Relaxed structures: Pbam Ca2SnO4(010) on Fd-3m MgAl2O4(111)

3 cells of Ca2SnO4(010) on 2 of MgAl2O4(111), with [100] along [1-10]; the film is strained by +0.7% and −0.8% in the plane and +0.2% along its normal. The learned potential PET-MAD placed the film on the substrate, for up to three pairs of terminations. DFT then relaxed up to 6 Å on each side of the interface, with the rest of the substrate held and the rest of the film rigid, and the same atoms of each slab alone.

The interface (32 Al, 24 Ca, 16 Mg, 112 O and 12 Sn atoms), relaxed in r2SCAN+rVV10:
196
Lattice="-2.8502 4.9368 0 -8.5507 -4.9368 0 0 0 51.2" pbc="T T F"
Al -5.713 3.282 6.819
Mg -5.799 -3.348 7.198
Mg -2.748 1.707 7.272
O -4.177 -2.411 7.619
O -2.879 -0.136 7.601
O -4.407 2.514 7.607
O -9.865 -2.407 7.944
O -7.181 -2.414 7.899
O -8.531 -0.075 7.902
O -5.688 0.008 7.935
O -2.866 4.926 7.928
Al -8.509 -3.26 8.799
Al -9.927 -0.804 8.799
Al -7.168 -0.848 8.769
Al -4.369 -0.79 8.906
Al -1.313 -0.759 8.932
Al -5.72 1.55 8.907
O -2.849 -1.643 9.694
O -8.523 -1.63 9.877
O -7.317 -4.224 10.026
O -5.647 -1.461 10.039
O -1.308 0.702 10.033
O -6.938 0.78 10.041
O -4.382 0.762 9.977
O -2.896 3.453 10.034
Mg -5.743 -3.316 10.607
Mg -2.808 1.669 10.657
Al -8.542 -4.932 11.209
Al -5.72 -0.011 11.229
Mg -2.849 -1.645 11.722
Mg -8.552 -1.647 11.77
O -8.551 -3.468 12.451
O -10.129 -0.734 12.451
O -6.972 -0.734 12.451
O -4.429 -0.734 12.451
O -1.272 -0.734 12.451
O -5.7 1.469 12.451
O -5.7 -3.291 12.576
O -2.85 1.646 12.576
Al -7.126 -4.114 13.552
Al -5.7 -1.646 13.552
Al -7.126 0.823 13.552
Al -4.275 0.823 13.552
Al -1.425 0.823 13.552
Al -2.85 3.291 13.552
O -5.7 0 14.528
O 0 0 14.528
O -6.972 -2.557 14.653
O -4.429 -2.557 14.653
O -8.551 0.177 14.653
O -2.85 0.177 14.653
O -4.122 2.38 14.653
O -1.578 2.38 14.653
Mg -8.551 -1.646 15.298
Mg -2.85 -1.646 15.298
Al -5.7 -3.291 15.879
Al -2.85 1.646 15.879
Mg -5.7 0 16.461
Mg 0 0 16.461
O -6.972 -4.026 17.106
O -5.701 -1.823 17.106
O -7.279 0.911 17.106
O -4.122 0.911 17.106
O -1.578 0.911 17.106
O -2.85 3.114 17.106
O -8.551 -1.646 17.231
O -2.85 -1.646 17.231
Al -7.126 -2.468 18.207
Al -4.275 -2.468 18.207
Al -8.551 0 18.207
Al -2.85 0 18.207
Al -4.275 2.468 18.207
Al -1.425 2.468 18.207
O -5.7 -3.291 19.183
O -2.85 1.646 19.183
O -8.551 -3.114 19.308
O -9.823 -0.911 19.308
O -7.279 -0.911 19.308
O -4.122 -0.911 19.308
O -1.578 -0.911 19.308
O -5.7 1.822 19.308
Mg -5.698 0.005 19.998
Mg -2.852 4.932 20.016
Al -5.668 3.301 20.526
Al -8.58 -1.653 20.556
Mg -5.729 -3.291 20.964
Mg -2.832 1.651 21.159
O -7.221 -2.401 21.795
O -9.802 -2.346 21.754
O -2.904 -0.219 21.753
O -8.512 -0.065 21.845
O -4.473 2.537 21.785
O -7.081 2.473 21.895
O -5.72 0.002 21.976
O -2.843 4.912 21.961
Al -7.2 -0.888 22.891
Al -4.244 -0.828 22.872
Al -5.667 1.677 22.918
Al -8.621 -3.31 23.003
Al -1.416 -0.813 22.999
Al -10.062 -0.87 23.085
Mg -8.553 1.56 23.387
O -8.569 -1.645 23.829
O -2.898 -1.654 23.921
O -1.403 0.775 23.882
O -5.731 -1.553 23.973
O -4.453 0.717 24.047
O -2.93 3.395 24.045
O -7.261 -4.164 24.054
O -7.006 0.724 24.129
Mg -2.847 1.631 24.735
Al -5.724 -0.108 24.991
Ca -0.194 0.329 25.94
Ca -6.07 -3.021 26.376
Ca -3.045 -1.302 26.359
O -5.372 -0.67 26.548
O -2.554 0.903 26.49
O -8.143 -2.496 26.689
O -6.741 1.683 27.434
O -3.9 3.331 27.449
O -9.598 0.008 27.478
Ca -1.581 2.633 27.673
Ca -7.392 -0.663 27.771
Ca -4.428 1.056 27.812
O -6.301 -2.327 28.943
O -3.484 -0.7 28.935
O -0.675 0.982 29.028
Sn -10.005 0.681 29.35
Sn -7.109 2.3 29.377
Sn -4.251 3.982 29.363
O -7.888 0.361 29.849
O -2.194 3.655 29.841
O -5.034 2.007 29.858
O -7.485 -3.608 31.246
Ca -6.901 -1.345 31.163
Ca -4.048 0.294 31.177
Ca -1.208 1.95 31.158
O -4.638 -1.969 31.256
O -1.802 -0.335 31.26
O -8.92 -1.14 32.347
O -6.07 0.506 32.347
O -3.22 2.151 32.347
Ca -8.331 1.13 32.458
Ca -5.481 2.776 32.458
Ca -2.63 4.421 32.458
O -6.463 -2.12 33.744
O -3.612 -0.474 33.744
O -0.762 1.171 33.744
Sn -8.536 -1.82 34.218
Sn -5.686 -0.174 34.218
Sn -2.835 1.471 34.218
O -7.759 0.128 34.693
O -4.908 1.773 34.693
O -2.058 3.419 34.693
Ca -5.891 -3.123 35.98
Ca -3.041 -1.478 35.98
Ca -0.191 0.168 35.98
O -8.151 -2.499 36.089
O -5.3 -0.853 36.089
O -2.45 0.792 36.089
O -9.576 -0.03 37.196
O -6.726 1.616 37.196
O -3.876 3.261 37.196
Ca -7.317 -0.654 37.305
Ca -4.467 0.991 37.305
Ca -1.616 2.637 37.305
O -6.334 -2.341 38.593
O -3.484 -0.695 38.593
O -0.634 0.951 38.593
Sn -9.963 0.648 39.067
Sn -7.112 2.294 39.067
Sn -4.262 3.94 39.067
O -7.89 0.349 39.507
O -5.04 1.995 39.507
O -2.19 3.64 39.507
Ca -6.911 -1.344 40.757
Ca -4.061 0.301 40.757
Ca -1.211 1.947 40.757
O -7.502 -3.614 40.939
O -4.652 -1.969 40.939
O -1.802 -0.323 40.939
O -8.934 -1.134 41.956
O -6.084 0.511 41.956
O -3.233 2.157 41.956
Ca -8.336 1.123 42.204
Ca -5.486 2.768 42.204
Ca -2.635 4.414 42.204
O -6.452 -2.137 43.412
O -3.602 -0.491 43.412
O -0.752 1.155 43.412
Sn -8.52 -1.849 43.782
Sn -5.67 -0.203 43.782
Sn -2.82 1.443 43.782
O -7.654 -0.057 44.388
O -4.803 1.588 44.388
O -1.953 3.234 44.388

The strained slab of Pbam Ca2SnO4(010) alone (24 Ca, 48 O and 12 Sn atoms), relaxed in r2SCAN+rVV10:
84
Lattice="-2.8502 4.9368 0 -8.5507 -4.9368 0 0 0 32" pbc="T T F"
Ca -6.014 -2.87 7.067
O -8.17 -2.427 7.055
Ca -3.164 -1.224 7.068
O -5.32 -0.781 7.055
Ca -0.313 0.421 7.068
O -2.469 0.865 7.055
O -9.591 0.035 8.037
O -6.741 1.681 8.037
O -3.891 3.326 8.037
Ca -7.32 -0.607 8.191
Ca -4.47 1.038 8.191
Ca -1.619 2.684 8.19
O -6.325 -2.332 9.497
O -3.474 -0.686 9.497
O -0.624 0.959 9.497
Sn -9.953 0.661 9.946
Sn -7.103 2.307 9.946
Sn -4.252 3.953 9.946
O -7.879 0.361 10.408
O -5.029 2.007 10.408
O -2.179 3.652 10.408
Ca -6.898 -1.339 11.7
Ca -4.048 0.307 11.7
Ca -1.198 1.953 11.7
O -7.487 -3.609 11.815
O -4.637 -1.963 11.815
O -1.787 -0.318 11.815
O -8.912 -1.14 12.903
O -6.061 0.506 12.903
O -3.211 2.151 12.903
Ca -8.322 1.13 13.014
Ca -5.472 2.776 13.014
Ca -2.622 4.422 13.014
O -6.454 -2.119 14.3
O -3.604 -0.474 14.3
O -0.754 1.172 14.3
Sn -8.527 -1.819 14.774
Sn -5.677 -0.174 14.774
Sn -2.827 1.472 14.774
O -7.75 0.128 15.249
O -4.9 1.774 15.249
O -2.05 3.419 15.249
Ca -5.883 -3.123 16.536
Ca -3.033 -1.477 16.536
Ca -0.183 0.168 16.536
O -8.142 -2.499 16.645
O -5.292 -0.853 16.645
O -2.442 0.792 16.645
O -9.568 -0.029 17.752
O -6.718 1.616 17.752
O -3.868 3.262 17.752
Ca -7.308 -0.654 17.861
Ca -4.458 0.991 17.861
Ca -1.608 2.637 17.861
O -6.326 -2.34 19.149
O -3.475 -0.695 19.149
O -0.625 0.951 19.149
Sn -9.954 0.649 19.623
Sn -7.104 2.294 19.623
Sn -4.254 3.94 19.623
O -7.882 0.349 20.062
O -5.032 1.995 20.062
O -2.182 3.641 20.062
Ca -6.903 -1.344 21.313
Ca -4.053 0.302 21.313
Ca -1.202 1.947 21.313
O -7.494 -3.614 21.495
O -4.644 -1.968 21.495
O -1.793 -0.323 21.495
O -8.926 -1.134 22.512
O -6.075 0.512 22.512
O -3.225 2.157 22.512
Ca -8.328 1.123 22.76
Ca -5.477 2.768 22.76
Ca -2.627 4.414 22.76
O -6.444 -2.136 23.968
O -3.594 -0.491 23.968
O -0.743 1.155 23.968
Sn -8.512 -1.848 24.338
Sn -5.662 -0.203 24.338
Sn -2.811 1.443 24.338
O -7.645 -0.057 24.944
O -4.795 1.589 24.944
O -1.945 3.234 24.944

The interface (32 Al, 24 Ca, 16 Mg, 112 O and 12 Sn atoms), relaxed in r2SCAN+rVV10:
196
Lattice="-2.8502 4.9368 0 -8.5507 -4.9368 0 0 0 50.4" pbc="T T F"
Al -5.713 3.282 6.522
Mg -5.799 -3.348 6.901
Mg -2.748 1.707 6.975
O -4.177 -2.411 7.322
O -2.879 -0.136 7.304
O -4.407 2.514 7.31
O -9.865 -2.407 7.647
O -7.181 -2.414 7.602
O -8.531 -0.075 7.605
O -5.688 0.008 7.638
O -2.866 4.926 7.63
Al -8.509 -3.26 8.502
Al -9.927 -0.804 8.501
Al -7.168 -0.848 8.471
Al -4.369 -0.79 8.608
Al -1.313 -0.759 8.635
Al -5.72 1.55 8.61
O -2.849 -1.643 9.397
O -8.523 -1.63 9.58
O -7.317 -4.224 9.729
O -5.647 -1.461 9.741
O -1.308 0.702 9.736
O -6.938 0.78 9.743
O -4.382 0.762 9.68
O -2.896 3.453 9.736
Mg -5.743 -3.316 10.31
Mg -2.808 1.669 10.36
Al -8.542 -4.932 10.912
Al -5.72 -0.011 10.932
Mg -2.849 -1.645 11.425
Mg -8.552 -1.647 11.473
O -8.551 -3.468 12.154
O -10.129 -0.734 12.154
O -6.972 -0.734 12.154
O -4.429 -0.734 12.154
O -1.272 -0.734 12.154
O -5.7 1.469 12.154
O -5.7 -3.291 12.279
O -2.85 1.646 12.279
Al -7.126 -4.114 13.255
Al -5.7 -1.646 13.255
Al -7.126 0.823 13.255
Al -4.275 0.823 13.255
Al -1.425 0.823 13.255
Al -2.85 3.291 13.255
O -5.7 0 14.231
O 0 0 14.231
O -6.972 -2.557 14.356
O -4.429 -2.557 14.356
O -8.551 0.177 14.356
O -2.85 0.177 14.356
O -4.122 2.38 14.356
O -1.578 2.38 14.356
Mg -8.551 -1.646 15
Mg -2.85 -1.646 15
Al -5.7 -3.291 15.582
Al -2.85 1.646 15.582
Mg -5.7 0 16.164
Mg 0 0 16.164
O -6.972 -4.026 16.808
O -5.701 -1.823 16.808
O -7.279 0.911 16.808
O -4.122 0.911 16.808
O -1.578 0.911 16.808
O -2.85 3.114 16.808
O -8.551 -1.646 16.933
O -2.85 -1.646 16.933
Al -7.126 -2.468 17.909
Al -4.275 -2.468 17.909
Al -8.551 0 17.909
Al -2.85 0 17.909
Al -4.275 2.468 17.909
Al -1.425 2.468 17.909
O -5.7 -3.291 18.885
O -2.85 1.646 18.885
O -8.551 -3.114 19.01
O -9.823 -0.911 19.01
O -7.279 -0.911 19.01
O -4.122 -0.911 19.01
O -1.578 -0.911 19.01
O -5.7 1.822 19.01
Mg -5.692 0.005 19.711
Mg -0.009 0.001 19.681
Al -2.852 -1.643 20.228
Al -8.546 -1.644 20.278
Mg -5.725 -3.291 20.681
Mg -2.829 1.662 20.873
O -2.877 -0.21 21.445
O -4.495 2.529 21.422
O -9.768 -2.361 21.466
O -8.52 -0.104 21.516
O -7.17 -2.374 21.613
O -4.227 -2.418 21.581
O -0.024 0.04 21.61
O -5.7 -0.034 21.665
Al -10.072 -0.86 22.628
Al -4.226 -0.796 22.618
Al -1.43 -0.803 22.568
Al -5.621 1.643 22.607
Al -7.161 -0.795 22.68
Al -8.637 -3.31 22.8
Mg -5.74 -3.223 23.097
O -2.951 3.303 23.488
O -8.598 -1.583 23.602
O -5.703 3.276 23.624
O -10.093 0.733 23.664
O -4.369 0.679 23.683
O -1.401 0.69 23.69
O -6.939 0.837 23.676
O -5.663 -1.463 23.882
Mg -2.827 1.671 24.529
Al -5.605 0.043 25.021
Ca -9.364 -0.275 25.524
Ca -4.088 3.98 25.48
Ca -6.955 2.348 25.551
O -4.834 1.657 25.907
O -2.106 2.954 25.936
O -7.215 0.083 25.953
O -4.946 -0.904 26.623
O -7.76 -2.885 27.101
O -2.178 0.37 27.054
Sn -1.306 2.26 27.62
Sn -7.034 -0.957 27.661
Sn -4.191 0.811 27.682
O -9.066 -0.73 28.047
O -6.176 0.864 28.361
O -3.31 2.52 28.363
Ca -7.163 -4 29.295
O -6.515 -1.753 29.431
Ca -1.476 -0.689 29.39
O -3.737 -0.14 29.428
O -9.399 -3.385 29.462
Ca -4.293 -2.37 29.508
O -10.829 -0.898 30.605
O -8.007 0.713 30.61
O -5.136 2.38 30.625
Ca -8.588 -1.544 30.723
Ca -5.728 0.113 30.701
Ca -2.883 1.774 30.695
O -7.605 -3.224 31.996
O -4.755 -1.579 31.996
O -1.905 0.067 31.996
Sn -11.234 -0.235 32.47
Sn -8.384 1.41 32.47
Sn -5.533 3.056 32.47
O -9.16 -0.536 32.944
O -6.31 1.11 32.944
O -3.46 2.756 32.944
Ca -8.176 -2.222 34.231
Ca -5.326 -0.576 34.231
Ca -2.476 1.07 34.231
O -8.767 -4.492 34.341
O -5.917 -2.846 34.341
O -3.066 -1.201 34.341
O -10.191 -2.024 35.446
O -7.341 -0.378 35.446
O -4.491 1.267 35.446
Ca -9.602 0.246 35.556
Ca -6.752 1.892 35.556
Ca -3.901 3.538 35.556
O -7.734 -3.003 36.843
O -4.883 -1.358 36.843
O -2.033 0.288 36.843
Sn -9.807 -2.704 37.317
Sn -6.957 -1.058 37.317
Sn -4.106 0.588 37.317
O -9.03 -0.756 37.792
O -6.179 0.89 37.792
O -3.329 2.535 37.792
Ca -7.163 -4.007 39.078
Ca -4.312 -2.361 39.078
Ca -1.462 -0.716 39.078
O -9.418 -3.385 39.172
O -6.568 -1.739 39.172
O -3.718 -0.093 39.172
O -10.84 -0.923 40.296
O -7.99 0.722 40.296
O -5.139 2.368 40.296
Ca -8.587 -1.531 40.355
Ca -5.737 0.114 40.355
Ca -2.887 1.76 40.355
O -7.593 -3.26 41.601
O -4.742 -1.615 41.601
O -1.892 0.031 41.601
Sn -11.227 -0.255 42.175
Sn -8.377 1.391 42.175
Sn -5.527 3.036 42.175
O -9.137 -0.581 42.603
O -6.287 1.065 42.603
O -3.437 2.711 42.603
Ca -8.137 -2.321 43.687
Ca -5.287 -0.675 43.687
Ca -2.437 0.97 43.687
O -8.889 -4.311 43.914
O -6.039 -2.666 43.914
O -3.188 -1.02 43.914

The strained slab of Pbam Ca2SnO4(010) alone (24 Ca, 48 O and 12 Sn atoms), relaxed in r2SCAN+rVV10:
84
Lattice="-2.8502 4.9368 0 -8.5507 -4.9368 0 0 0 32" pbc="T T F"
O -10.307 -1.83 6.971
O -7.457 -0.185 6.971
O -4.606 1.461 6.971
Ca -9.555 0.157 7.212
Ca -6.704 1.803 7.211
Ca -3.854 3.449 7.212
O -7.71 -3.037 8.28
O -4.859 -1.391 8.28
O -2.009 0.255 8.28
Sn -9.796 -2.716 8.708
Sn -6.945 -1.07 8.708
Sn -4.095 0.575 8.708
O -9.011 -0.784 9.285
O -6.161 0.862 9.285
O -3.311 2.508 9.286
Ca -7.156 -3.995 10.545
Ca -4.306 -2.35 10.545
Ca -1.456 -0.704 10.546
O -9.408 -3.386 10.587
O -6.558 -1.741 10.587
O -3.708 -0.095 10.587
O -10.836 -0.913 11.719
O -7.986 0.733 11.719
O -5.136 2.378 11.719
Ca -8.578 -1.532 11.801
Ca -5.728 0.113 11.801
Ca -2.878 1.759 11.801
O -7.598 -3.226 13.104
O -4.748 -1.581 13.104
O -1.898 0.065 13.104
Sn -11.227 -0.237 13.578
Sn -8.377 1.408 13.578
Sn -5.527 3.054 13.578
O -9.153 -0.538 14.052
O -6.303 1.108 14.052
O -3.453 2.754 14.052
Ca -8.169 -2.224 15.34
Ca -5.319 -0.578 15.34
Ca -2.469 1.067 15.34
O -8.76 -4.494 15.449
O -5.91 -2.848 15.449
O -3.059 -1.203 15.449
O -10.184 -2.026 16.554
O -7.334 -0.38 16.554
O -4.484 1.265 16.554
Ca -9.595 0.244 16.665
Ca -6.745 1.89 16.665
Ca -3.895 3.536 16.665
O -7.727 -3.005 17.951
O -4.877 -1.36 17.951
O -2.026 0.286 17.951
Sn -9.8 -2.706 18.425
Sn -6.95 -1.06 18.425
Sn -4.1 0.586 18.425
O -9.023 -0.758 18.9
O -6.173 0.888 18.9
O -3.322 2.533 18.9
Ca -7.156 -4.009 20.187
Ca -4.305 -2.363 20.187
Ca -1.455 -0.718 20.187
O -9.412 -3.386 20.28
O -6.561 -1.741 20.28
O -3.711 -0.095 20.28
O -10.833 -0.925 21.404
O -7.983 0.72 21.404
O -5.133 2.366 21.404
Ca -8.581 -1.533 21.463
Ca -5.73 0.112 21.463
Ca -2.88 1.758 21.463
O -7.586 -3.262 22.71
O -4.735 -1.617 22.71
O -1.885 0.029 22.71
Sn -11.22 -0.257 23.283
Sn -8.37 1.389 23.283
Sn -5.52 3.034 23.283
O -9.131 -0.583 23.711
O -6.28 1.063 23.711
O -3.43 2.708 23.711
Ca -8.13 -2.323 24.795
Ca -5.28 -0.677 24.795
Ca -2.43 0.968 24.795
O -8.882 -4.314 25.022
O -6.032 -2.668 25.022
O -3.182 -1.022 25.022

The interface (32 Al, 24 Ca, 16 Mg, 112 O and 12 Sn atoms), relaxed in r2SCAN+rVV10:
196
Lattice="-2.8502 4.9368 0 -8.5507 -4.9368 0 0 0 50.4" pbc="T T F"
Al -5.713 3.282 6.741
Mg -5.799 -3.348 7.12
Mg -2.748 1.707 7.195
O -4.177 -2.411 7.542
O -2.879 -0.136 7.524
O -4.407 2.514 7.53
O -7.181 -2.414 7.822
O -8.531 -0.075 7.825
O -9.865 -2.407 7.867
O -5.688 0.008 7.858
O -2.866 4.926 7.85
Al -8.509 -3.26 8.722
Al -9.927 -0.804 8.721
Al -7.168 -0.848 8.691
Al -4.369 -0.79 8.828
Al -5.72 1.55 8.83
Al -1.313 -0.759 8.855
O -2.849 -1.643 9.617
O -8.523 -1.63 9.8
O -7.317 -4.224 9.949
O -4.382 0.762 9.9
O -5.647 -1.461 9.961
O -1.308 0.702 9.956
O -6.938 0.78 9.963
O -2.896 3.453 9.956
Mg -5.743 -3.316 10.53
Mg -2.808 1.669 10.579
Al -8.542 -4.932 11.132
Al -5.72 -0.011 11.152
Mg -2.849 -1.645 11.645
Mg -8.552 -1.647 11.693
O -8.551 -3.468 12.374
O -10.129 -0.734 12.374
O -6.972 -0.734 12.374
O -4.429 -0.734 12.374
O -1.272 -0.734 12.374
O -5.7 1.469 12.374
O -5.7 -3.291 12.499
O -2.85 1.646 12.499
Al -7.126 -4.114 13.475
Al -5.7 -1.646 13.475
Al -7.126 0.823 13.475
Al -4.275 0.823 13.475
Al -1.425 0.823 13.475
Al -2.85 3.291 13.475
O -5.7 0 14.451
O 0 0 14.451
O -6.972 -2.557 14.576
O -4.429 -2.557 14.576
O -8.551 0.177 14.576
O -2.85 0.177 14.576
O -4.122 2.38 14.576
O -1.578 2.38 14.576
Mg -8.551 -1.646 15.22
Mg -2.85 -1.646 15.22
Al -5.7 -3.291 15.802
Al -2.85 1.646 15.802
Mg -5.7 0 16.384
Mg 0 0 16.384
O -6.972 -4.026 17.028
O -5.701 -1.823 17.028
O -7.279 0.911 17.028
O -4.122 0.911 17.028
O -1.578 0.911 17.028
O -2.85 3.114 17.028
O -8.551 -1.646 17.153
O -2.85 -1.646 17.153
Al -7.126 -2.468 18.129
Al -4.275 -2.468 18.129
Al -8.551 0 18.129
Al -2.85 0 18.129
Al -4.275 2.468 18.129
Al -1.425 2.468 18.129
O -5.7 -3.291 19.105
O -2.85 1.646 19.105
O -8.551 -3.114 19.23
O -9.823 -0.911 19.23
O -7.279 -0.911 19.23
O -4.122 -0.911 19.23
O -1.578 -0.911 19.23
O -5.7 1.822 19.23
Mg -0.002 0.004 19.841
Mg -5.688 -0.001 19.927
Al -8.546 -1.653 20.444
Al -2.857 -1.642 20.438
Mg -5.715 -3.289 20.987
Mg -2.862 1.653 21.118
O -9.779 -2.372 21.55
O -4.553 2.489 21.631
O -8.543 -4.891 21.741
O -2.908 -0.24 21.673
O -7.238 -2.405 21.761
O -8.553 -0.116 21.78
O -5.669 -0.114 21.903
O -7.041 2.494 21.868
Al -1.4 -0.8 22.749
Al -8.706 -3.309 22.806
Al -10.072 -0.917 22.759
Al -5.666 1.587 22.777
Al -7.196 -0.931 22.875
Al -4.228 -0.835 22.87
O -2.92 3.19 23.43
O -8.658 -1.677 23.741
O -1.462 0.735 23.688
O -2.816 -1.587 23.93
O -6.907 0.638 23.855
Mg -8.636 1.368 23.857
O -7.536 -4.249 23.959
O -4.376 0.747 23.98
O -5.704 -1.585 24.185
Mg -2.685 1.805 24.67
Al -5.67 0.193 25.081
O -8.753 0.49 25.868
O -3.215 3.396 25.923
Sn -8.127 -4.421 25.962
Sn -2.379 -1.242 25.986
O -6.152 1.741 26.064
O -1.795 0.757 26.378
Sn -5.432 -2.61 26.469
O -4.793 -0.66 26.499
O -7.479 -2.496 26.734
Ca -8.42 -0.72 27.864
O -10.688 -0.089 27.939
Ca -2.708 2.567 27.961
O -5.067 3.278 28.009
Ca -5.604 1.011 28.161
O -7.841 1.657 28.296
O -9.283 -2.556 29.174
O -6.418 -0.904 29.183
Ca -1.28 0.095 29.208
O -3.551 0.748 29.185
Ca -7.05 -3.209 29.297
Ca -4.131 -1.492 29.4
O -8.887 0.06 30.604
O -6.001 1.715 30.591
O -3.187 3.362 30.561
Sn -9.654 -1.88 31.053
Sn -6.804 -0.235 31.053
Sn -3.953 1.411 31.053
O -7.58 -2.181 31.527
O -4.73 -0.535 31.527
O -1.88 1.111 31.527
Ca -9.446 1.07 32.814
Ca -6.596 2.716 32.814
Ca -3.746 4.361 32.814
O -10.037 -1.2 32.924
O -7.187 0.445 32.924
O -4.336 2.091 32.924
O -8.611 -3.669 34.029
O -5.761 -2.023 34.029
O -2.911 -0.377 34.029
Ca -8.022 -1.399 34.139
Ca -5.172 0.247 34.139
Ca -2.321 1.893 34.139
O -9.004 0.288 35.426
O -6.154 1.934 35.426
O -3.303 3.579 35.426
Sn -8.227 -4.348 35.9
Sn -5.377 -2.703 35.9
Sn -2.526 -1.057 35.9
O -7.45 -2.401 36.375
O -4.599 -0.755 36.375
O -1.749 0.89 36.375
Ca -8.433 -0.715 37.661
Ca -5.582 0.93 37.661
Ca -2.732 2.576 37.661
O -10.692 -0.091 37.771
O -7.842 1.555 37.771
O -4.991 3.2 37.771
O -9.268 -2.558 38.878
O -6.417 -0.913 38.878
O -3.567 0.733 38.878
Ca -7.008 -3.183 38.986
Ca -4.158 -1.538 38.986
Ca -1.307 0.108 38.986
O -8.877 0.053 40.271
O -6.026 1.699 40.271
O -3.176 3.344 40.271
Sn -9.653 -1.893 40.745
Sn -6.803 -0.248 40.745
Sn -3.953 1.398 40.745
O -7.581 -2.191 41.181
O -4.731 -0.545 41.181
O -1.88 1.1 41.181
Ca -9.437 1.027 42.498
Ca -6.587 2.672 42.498
Ca -3.736 4.318 42.498
O -10.018 -1.26 42.645
O -7.168 0.386 42.645
O -4.318 2.031 42.645
O -8.589 -3.735 43.634
O -5.739 -2.089 43.634
Ca -7.893 -1.648 43.635
O -2.889 -0.444 43.634
Ca -5.043 -0.003 43.635
Ca -2.193 1.643 43.635

The strained slab of Pbam Ca2SnO4(010) alone (24 Ca, 48 O and 12 Sn atoms), relaxed in r2SCAN+rVV10:
84
Lattice="-2.8502 4.9368 0 -8.5507 -4.9368 0 0 0 32" pbc="T T F"
O -9.084 0.422 7.061
O -6.234 2.067 7.061
O -3.383 3.713 7.062
Sn -8.22 -4.366 7.646
Sn -5.37 -2.721 7.647
Sn -2.519 -1.075 7.646
O -7.434 -2.436 8.033
O -4.584 -0.79 8.033
O -1.733 0.855 8.033
Ca -8.405 -0.754 9.233
Ca -5.555 0.892 9.233
Ca -2.704 2.537 9.233
O -10.659 -0.141 9.473
O -7.809 1.505 9.473
O -4.959 3.15 9.473
O -9.242 -2.596 10.496
O -6.391 -0.951 10.496
O -3.541 0.695 10.496
Ca -6.98 -3.222 10.669
Ca -4.13 -1.577 10.669
Ca -1.28 0.069 10.669
O -8.853 0.023 11.925
O -6.002 1.669 11.925
O -3.152 3.314 11.925
Sn -9.632 -1.923 12.369
Sn -6.781 -0.278 12.369
Sn -3.931 1.368 12.369
O -7.558 -2.224 12.843
O -4.708 -0.578 12.843
O -1.857 1.068 12.843
Ca -9.424 1.027 14.131
Ca -6.574 2.673 14.131
Ca -3.724 4.318 14.131
O -10.015 -1.243 14.24
O -7.164 0.403 14.24
O -4.314 2.048 14.24
O -8.589 -3.712 15.345
O -5.739 -2.066 15.345
O -2.888 -0.42 15.345
Ca -8 -1.441 15.456
Ca -5.149 0.204 15.456
Ca -2.299 1.85 15.456
O -8.982 0.245 16.742
O -6.131 1.891 16.742
O -3.281 3.537 16.742
Sn -8.204 -4.391 17.216
Sn -5.354 -2.746 17.216
Sn -2.504 -1.1 17.216
O -7.427 -2.444 17.691
O -4.577 -0.798 17.691
O -1.727 0.847 17.691
Ca -8.41 -0.758 18.978
Ca -5.56 0.888 18.978
Ca -2.71 2.533 18.978
O -10.669 -0.134 19.087
O -7.819 1.512 19.087
O -4.969 3.157 19.087
O -9.245 -2.601 20.194
O -6.395 -0.956 20.194
O -3.545 0.69 20.194
Ca -6.986 -3.226 20.303
Ca -4.135 -1.581 20.303
Ca -1.285 0.065 20.303
O -8.854 0.01 21.587
O -6.004 1.656 21.587
O -3.154 3.302 21.587
Sn -9.631 -1.936 22.061
Sn -6.781 -0.291 22.061
Sn -3.931 1.355 22.061
O -7.559 -2.234 22.498
O -4.708 -0.588 22.498
O -1.858 1.057 22.498
Ca -9.415 0.984 23.815
Ca -6.564 2.63 23.815
Ca -3.714 4.275 23.815
O -9.996 -1.303 23.962
O -7.146 0.343 23.962
O -4.296 1.988 23.962
O -8.567 -3.778 24.951
O -5.717 -2.132 24.951
Ca -7.871 -1.691 24.952
O -2.866 -0.487 24.951
Ca -5.021 -0.045 24.952
Ca -2.17 1.6 24.952
